Relaxed structures: Pm-3m ScPt3(100) on Fm-3m Cu(100)

5 cells of ScPt3(100) on 13 of Cu(100), with [02-1] along [015]; the film is strained by +2.4% and +2.4% in the plane and −2.3% along its normal. The learned potential PET-MAD placed the film on the substrate, for up to three pairs of terminations. DFT then relaxed up to 6 Å on each side of the interface, with the rest of the substrate held and the rest of the film rigid, and the same atoms of each slab alone.

The interface (91 Cu, 45 Pt and 15 Sc atoms), relaxed in r2SCAN+rVV10:
151
Lattice="-7.5718 -5.0479 0 5.0479 -7.5718 0 0 0 35.84" pbc="T T F"
Cu -2.524 -10.097 6.797
Cu 0 -10.097 6.797
Cu -5.048 -7.573 6.797
Cu -2.524 -7.573 6.797
Cu 0 -7.573 6.797
Cu 2.524 -7.573 6.797
Cu -5.048 -5.049 6.797
Cu -2.524 -5.049 6.797
Cu 0 -5.049 6.797
Cu 2.524 -5.049 6.797
Cu -2.524 -2.525 6.797
Cu 0 -2.525 6.797
Cu 0 -0.001 6.797
Cu -1.263 -11.359 8.515
Cu -3.787 -8.835 8.515
Cu -1.263 -8.835 8.515
Cu 1.261 -8.835 8.515
Cu -6.31 -6.311 8.515
Cu -3.787 -6.311 8.515
Cu -1.263 -6.311 8.515
Cu 1.261 -6.311 8.515
Cu 3.785 -6.311 8.515
Cu -3.787 -3.787 8.515
Cu -1.263 -3.787 8.515
Cu 1.261 -3.787 8.515
Cu -1.263 -1.263 8.515
Cu -2.523 -10.095 10.293
Cu 0.001 -10.095 10.293
Cu -5.047 -7.571 10.293
Cu -2.523 -7.571 10.293
Cu 0.001 -7.571 10.293
Cu 2.525 -7.571 10.293
Cu -7.571 -5.047 10.293
Cu -5.047 -5.047 10.293
Cu -2.523 -5.047 10.293
Cu 0.001 -5.047 10.293
Cu 2.525 -5.047 10.293
Cu -2.523 -2.523 10.293
Cu 0.001 -2.523 10.293
Cu -1.262 -11.358 12.046
Cu -3.786 -8.834 12.046
Cu -1.262 -8.834 12.046
Cu 1.262 -8.834 12.046
Cu -6.31 -6.31 12.046
Cu -3.786 -6.31 12.046
Cu -1.262 -6.31 12.046
Cu 1.262 -6.31 12.046
Cu 3.786 -6.31 12.046
Cu -3.786 -3.786 12.046
Cu -1.262 -3.786 12.046
Cu 1.262 -3.786 12.046
Cu -1.262 -1.262 12.046
Cu -2.535 -10.066 13.793
Cu 0.032 -10.082 13.794
Cu -5.06 -7.589 13.815
Cu 2.501 -7.56 13.813
Cu 5.019 -7.589 13.793
Cu -2.506 -7.55 13.816
Cu 0.016 -7.535 13.828
Cu -5.027 -5.079 13.794
Cu -2.488 -5.065 13.831
Cu 2.486 -5.028 13.822
Cu -0.019 -2.562 13.826
Cu -2.507 -2.543 13.817
Cu -0.004 -5.048 13.851
Cu -1.254 -11.364 15.41
Cu -1.199 -8.79 15.531
Cu -6.365 -6.358 15.526
Cu 3.738 -6.252 15.515
Cu -3.741 -3.848 15.544
Cu -3.784 -8.798 15.56
Cu 1.291 -8.831 15.571
Cu -3.774 -6.342 15.578
Cu -1.302 -1.272 15.564
Cu -1.221 -6.3 15.697
Cu 1.249 -6.263 15.678
Cu -1.257 -3.826 15.695
Cu 1.22 -3.792 15.678
Cu -2.554 -12.499 17.148
Cu 0.013 -10.236 17.186
Cu -2.395 -10.095 17.153
Cu -5.19 -5.08 17.186
Cu -5.106 -7.501 17.329
Cu 2.599 -7.486 17.328
Cu -2.613 -2.578 17.348
Cu -2.444 -7.673 17.351
Cu 0.167 -7.716 17.47
Cu -2.677 -5.221 17.499
Cu 2.688 -4.882 17.453
Cu -0.167 -2.357 17.477
Cu 0.017 -5.024 17.593
Pt -1.08 -6.698 19.378
Pt 1.721 -6.098 19.386
Pt -1.677 -3.904 19.379
Pt 1.116 -3.299 19.387
Pt -3.077 -10.353 19.462
Pt -0.308 -9.466 19.462
Pt 2.548 -8.785 19.468
Pt -3.777 -7.497 19.468
Pt -7.216 -5.56 19.453
Pt -4.457 -4.644 19.455
Pt -1.245 -11.297 21.313
Sc -2.035 -8.524 21.314
Pt 0.749 -7.754 21.334
Sc 3.562 -7.04 21.311
Sc -5.506 -6.495 21.317
Pt -2.743 -5.715 21.33
Sc 0.021 -4.995 21.313
Pt 2.781 -4.258 21.333
Sc -3.515 -2.938 21.319
Pt -0.707 -2.229 21.328
Pt -3.011 -10.298 23.246
Pt -0.243 -9.53 23.246
Pt 2.546 -8.775 23.246
Pt -3.768 -7.511 23.247
Pt -0.995 -6.753 23.247
Pt 1.784 -6.003 23.246
Pt -4.521 -4.727 23.246
Pt -1.742 -3.974 23.247
Pt 1.034 -3.227 23.246
Pt 0.28 -0.448 23.246
Pt -1.24 -11.299 25.158
Sc -2.002 -8.523 25.156
Pt 0.779 -7.765 25.158
Sc 3.551 -7.008 25.156
Sc -5.536 -6.503 25.156
Pt -2.755 -5.746 25.158
Sc 0.017 -4.989 25.156
Pt 2.798 -4.232 25.158
Sc -3.516 -2.97 25.156
Pt -0.735 -2.212 25.158
Pt -3.009 -10.289 27.113
Pt -0.233 -9.529 27.113
Pt 2.544 -8.775 27.113
Pt -3.766 -7.51 27.113
Pt -0.99 -6.756 27.113
Pt 1.786 -5.995 27.113
Pt -4.523 -4.736 27.113
Pt -1.747 -3.976 27.113
Pt 1.03 -3.222 27.113
Pt 0.272 -0.443 27.113
Pt -1.243 -11.297 28.994
Sc -2.002 -8.52 29.041
Pt 0.776 -7.764 28.994
Sc 3.55 -7.006 29.041
Sc -5.536 -6.501 29.041
Pt -2.757 -5.745 28.994
Sc 0.017 -4.987 29.041
Pt 2.796 -4.23 28.994
Sc -3.516 -2.968 29.041
Pt -0.738 -2.211 28.994

The strained slab of Pm-3m ScPt3(100) alone (45 Pt and 15 Sc atoms), relaxed in r2SCAN+rVV10:
60
Lattice="-7.5718 -5.0479 0 5.0479 -7.5718 0 0 0 23.04" pbc="T T F"
Pt -3.007 -10.293 6.742
Pt -0.23 -9.536 6.742
Pt 2.546 -8.778 6.742
Pt -3.764 -7.516 6.742
Pt -0.988 -6.759 6.742
Pt 1.789 -6.002 6.742
Pt -4.521 -4.74 6.742
Pt -1.744 -3.983 6.742
Pt 1.032 -3.225 6.742
Pt 0.275 -0.449 6.742
Sc -1.998 -8.526 8.522
Sc 3.555 -7.012 8.522
Sc -5.531 -6.507 8.522
Sc 0.022 -4.993 8.522
Sc -3.512 -2.973 8.522
Pt -1.24 -11.302 8.586
Pt 0.779 -7.769 8.586
Pt -2.755 -5.75 8.586
Pt 2.798 -4.236 8.586
Pt -0.735 -2.216 8.586
Pt -3.006 -10.293 10.5
Pt -0.231 -9.535 10.5
Pt 2.546 -8.779 10.5
Pt -3.764 -7.516 10.5
Pt -0.987 -6.76 10.5
Pt 1.788 -6.002 10.5
Pt -4.521 -4.741 10.5
Pt -1.745 -3.983 10.5
Pt 1.032 -3.226 10.5
Pt 0.274 -0.449 10.5
Pt -1.238 -11.303 12.416
Sc -2 -8.527 12.413
Pt 0.781 -7.769 12.416
Sc 3.553 -7.012 12.413
Sc -5.533 -6.507 12.413
Pt -2.752 -5.75 12.416
Sc 0.02 -4.993 12.413
Pt 2.8 -4.235 12.416
Sc -3.514 -2.974 12.413
Pt -0.733 -2.216 12.416
Pt -3.006 -10.293 14.371
Pt -0.23 -9.533 14.371
Pt 2.547 -8.779 14.371
Pt -3.764 -7.514 14.371
Pt -0.987 -6.759 14.371
Pt 1.789 -5.999 14.371
Pt -4.521 -4.74 14.371
Pt -1.745 -3.98 14.371
Pt 1.032 -3.226 14.371
Pt 0.275 -0.447 14.371
Pt -1.24 -11.301 16.252
Sc -2 -8.524 16.299
Pt 0.779 -7.768 16.252
Sc 3.553 -7.01 16.299
Sc -5.533 -6.505 16.299
Pt -2.755 -5.748 16.252
Sc 0.02 -4.991 16.299
Pt 2.798 -4.234 16.252
Sc -3.514 -2.971 16.299
Pt -0.735 -2.215 16.252

The interface (91 Cu, 45 Pt and 15 Sc atoms), relaxed in r2SCAN+rVV10:
151
Lattice="-7.5718 -5.0479 0 5.0479 -7.5718 0 0 0 35.84" pbc="T T F"
Cu -2.524 -10.097 6.79
Cu 0 -10.097 6.79
Cu -5.048 -7.573 6.79
Cu -2.524 -7.573 6.79
Cu 0 -7.573 6.79
Cu 2.524 -7.573 6.79
Cu -5.048 -5.049 6.79
Cu -2.524 -5.049 6.79
Cu 0 -5.049 6.79
Cu 2.524 -5.049 6.79
Cu -2.524 -2.525 6.79
Cu 0 -2.525 6.79
Cu 0 -0.001 6.79
Cu -1.263 -11.359 8.508
Cu -3.787 -8.835 8.508
Cu -1.263 -8.835 8.508
Cu 1.261 -8.835 8.508
Cu -6.31 -6.311 8.508
Cu -3.787 -6.311 8.508
Cu -1.263 -6.311 8.508
Cu 1.261 -6.311 8.508
Cu 3.785 -6.311 8.508
Cu -3.787 -3.787 8.508
Cu -1.263 -3.787 8.508
Cu 1.261 -3.787 8.508
Cu -1.263 -1.263 8.508
Cu -2.523 -10.095 10.286
Cu 0.001 -10.095 10.286
Cu -5.047 -7.571 10.286
Cu -2.523 -7.571 10.286
Cu 0.001 -7.571 10.286
Cu 2.525 -7.571 10.286
Cu -7.571 -5.047 10.286
Cu -5.047 -5.047 10.286
Cu -2.523 -5.047 10.286
Cu 0.001 -5.047 10.286
Cu 2.525 -5.047 10.286
Cu -2.523 -2.523 10.286
Cu 0.001 -2.523 10.286
Cu -1.262 -11.358 12.04
Cu -3.786 -8.834 12.04
Cu -1.262 -8.834 12.04
Cu 1.262 -8.834 12.04
Cu -6.31 -6.31 12.04
Cu -3.786 -6.31 12.04
Cu -1.262 -6.31 12.04
Cu 1.262 -6.31 12.04
Cu 3.786 -6.31 12.04
Cu -3.786 -3.786 12.04
Cu -1.262 -3.786 12.04
Cu 1.262 -3.786 12.04
Cu -1.262 -1.262 12.04
Cu -2.566 -10.08 13.796
Cu -0.003 -10.093 13.795
Cu -5.079 -7.59 13.842
Cu -2.55 -7.547 13.806
Cu 0.014 -7.531 13.795
Cu 2.552 -7.547 13.803
Cu -5.066 -5.091 13.794
Cu -2.5 -5.076 13.804
Cu 0.034 -5.035 13.84
Cu 2.51 -5.017 13.842
Cu 0.018 -2.557 13.839
Cu -2.482 -2.54 13.793
Cu -0.024 -0.025 13.806
Cu -1.326 -11.377 15.462
Cu -1.289 -8.766 15.467
Cu 1.329 -8.811 15.457
Cu -3.771 -3.85 15.453
Cu -3.806 -8.783 15.641
Cu -6.361 -6.335 15.633
Cu -3.841 -6.343 15.597
Cu -1.212 -6.282 15.595
Cu 1.319 -6.294 15.63
Cu 3.759 -6.26 15.599
Cu -1.242 -3.843 15.624
Cu -1.228 -1.317 15.592
Cu 1.265 -3.79 15.76
Cu 0.003 -10.091 16.971
Cu -2.581 -12.502 17.337
Cu -2.378 -9.963 17.301
Cu 0.134 -7.712 17.286
Cu 2.596 -7.711 17.343
Cu -2.659 -5.1 17.327
Cu -5.181 -4.904 17.289
Cu -2.664 -2.657 17.273
Cu -2.401 -7.495 17.355
Cu -5.122 -7.404 17.549
Cu 0.066 -5.228 17.528
Cu 2.696 -4.998 17.542
Cu -0.179 -2.612 17.537
Pt 1.253 -3.821 19.431
Pt -2.889 -11.005 19.474
Sc -0.007 -10.15 19.548
Pt -0.87 -7.278 19.485
Pt -4.181 -5.462 19.465
Pt -2.177 -1.698 19.477
Sc -3.556 -8.251 19.615
Sc 1.884 -6.585 19.616
Sc -1.507 -4.469 19.616
Sc 0.62 -1.061 19.615
Pt -1.765 -9.158 21.411
Pt 0.983 -8.386 21.409
Pt -6.041 -4.329 21.408
Pt -3.297 -3.562 21.405
Pt 3.778 -7.615 21.482
Pt -5.277 -7.138 21.457
Pt -2.532 -6.358 21.482
Pt 0.213 -5.573 21.457
Pt 2.994 -4.871 21.459
Pt -0.488 -2.79 21.456
Pt -2.774 -10.899 23.381
Sc -0.006 -10.143 23.386
Sc -3.531 -8.131 23.392
Pt -0.763 -7.376 23.38
Sc 2.003 -6.62 23.392
Pt -4.299 -5.338 23.381
Sc -1.533 -4.581 23.392
Pt 1.253 -3.832 23.392
Pt -2.288 -1.815 23.38
Sc 0.505 -1.046 23.391
Pt -1.774 -9.133 25.297
Pt 1.002 -8.375 25.298
Pt 3.778 -7.619 25.297
Pt -5.308 -7.114 25.297
Pt -2.532 -6.356 25.298
Pt 0.245 -5.6 25.297
Pt 3.021 -4.842 25.298
Pt -6.065 -4.337 25.298
Pt -3.289 -3.58 25.297
Pt -0.513 -2.823 25.298
Pt -2.785 -10.9 27.213
Pt -0.766 -7.367 27.213
Pt -4.299 -5.347 27.213
Pt 1.253 -3.833 27.213
Pt -2.28 -1.814 27.213
Sc -0.003 -10.141 27.28
Sc -3.537 -8.122 27.28
Sc 2.016 -6.607 27.28
Sc -1.518 -4.588 27.28
Sc 0.501 -1.055 27.28
Pt -1.772 -9.133 29.067
Pt 1.004 -8.373 29.066
Pt 3.78 -7.619 29.067
Pt -5.306 -7.114 29.067
Pt -2.53 -6.354 29.066
Pt 0.247 -5.6 29.067
Pt 3.023 -4.839 29.066
Pt -6.063 -4.335 29.066
Pt -3.287 -3.58 29.067
Pt -0.511 -2.82 29.066

The strained slab of Pm-3m ScPt3(100) alone (45 Pt and 15 Sc atoms), relaxed in r2SCAN+rVV10:
60
Lattice="-7.5718 -5.0479 0 5.0479 -7.5718 0 0 0 23.04" pbc="T T F"
Pt -2.784 -10.905 6.825
Sc -0.008 -10.149 6.797
Sc -3.542 -8.13 6.797
Pt -0.765 -7.372 6.825
Sc 2.011 -6.615 6.797
Pt -4.298 -5.353 6.825
Sc -1.523 -4.596 6.797
Pt 1.254 -3.838 6.825
Pt -2.279 -1.819 6.825
Sc 0.496 -1.063 6.797
Pt -1.775 -9.139 8.675
Pt 1.002 -8.382 8.675
Pt 3.778 -7.625 8.675
Pt -5.308 -7.12 8.675
Pt -2.532 -6.362 8.675
Pt 0.244 -5.605 8.675
Pt 3.021 -4.848 8.675
Pt -6.065 -4.343 8.675
Pt -3.289 -3.586 8.675
Pt -0.513 -2.829 8.675
Pt -2.784 -10.906 10.61
Sc -0.008 -10.148 10.615
Sc -3.541 -8.129 10.615
Pt -0.765 -7.372 10.61
Sc 2.011 -6.615 10.615
Pt -4.299 -5.353 10.61
Sc -1.522 -4.596 10.615
Pt 1.254 -3.839 10.61
Pt -2.28 -1.819 10.61
Sc 0.497 -1.062 10.615
Pt -1.775 -9.139 12.528
Pt 1.001 -8.382 12.528
Pt 3.778 -7.625 12.528
Pt -5.308 -7.12 12.528
Pt -2.532 -6.362 12.528
Pt 0.244 -5.606 12.528
Pt 3.02 -4.848 12.528
Pt -6.066 -4.343 12.528
Pt -3.289 -3.587 12.528
Pt -0.513 -2.829 12.528
Pt -2.785 -10.906 14.444
Pt -0.766 -7.373 14.444
Pt -4.3 -5.354 14.444
Pt 1.253 -3.839 14.444
Pt -2.281 -1.82 14.444
Sc -0.004 -10.147 14.51
Sc -3.537 -8.128 14.51
Sc 2.015 -6.614 14.51
Sc -1.518 -4.595 14.51
Sc 0.501 -1.061 14.51
Pt -1.773 -9.139 16.297
Pt 1.003 -8.379 16.296
Pt 3.78 -7.625 16.297
Pt -5.306 -7.12 16.297
Pt -2.53 -6.36 16.296
Pt 0.246 -5.606 16.297
Pt 3.022 -4.846 16.296
Pt -6.064 -4.341 16.296
Pt -3.287 -3.587 16.297
Pt -0.511 -2.826 16.296
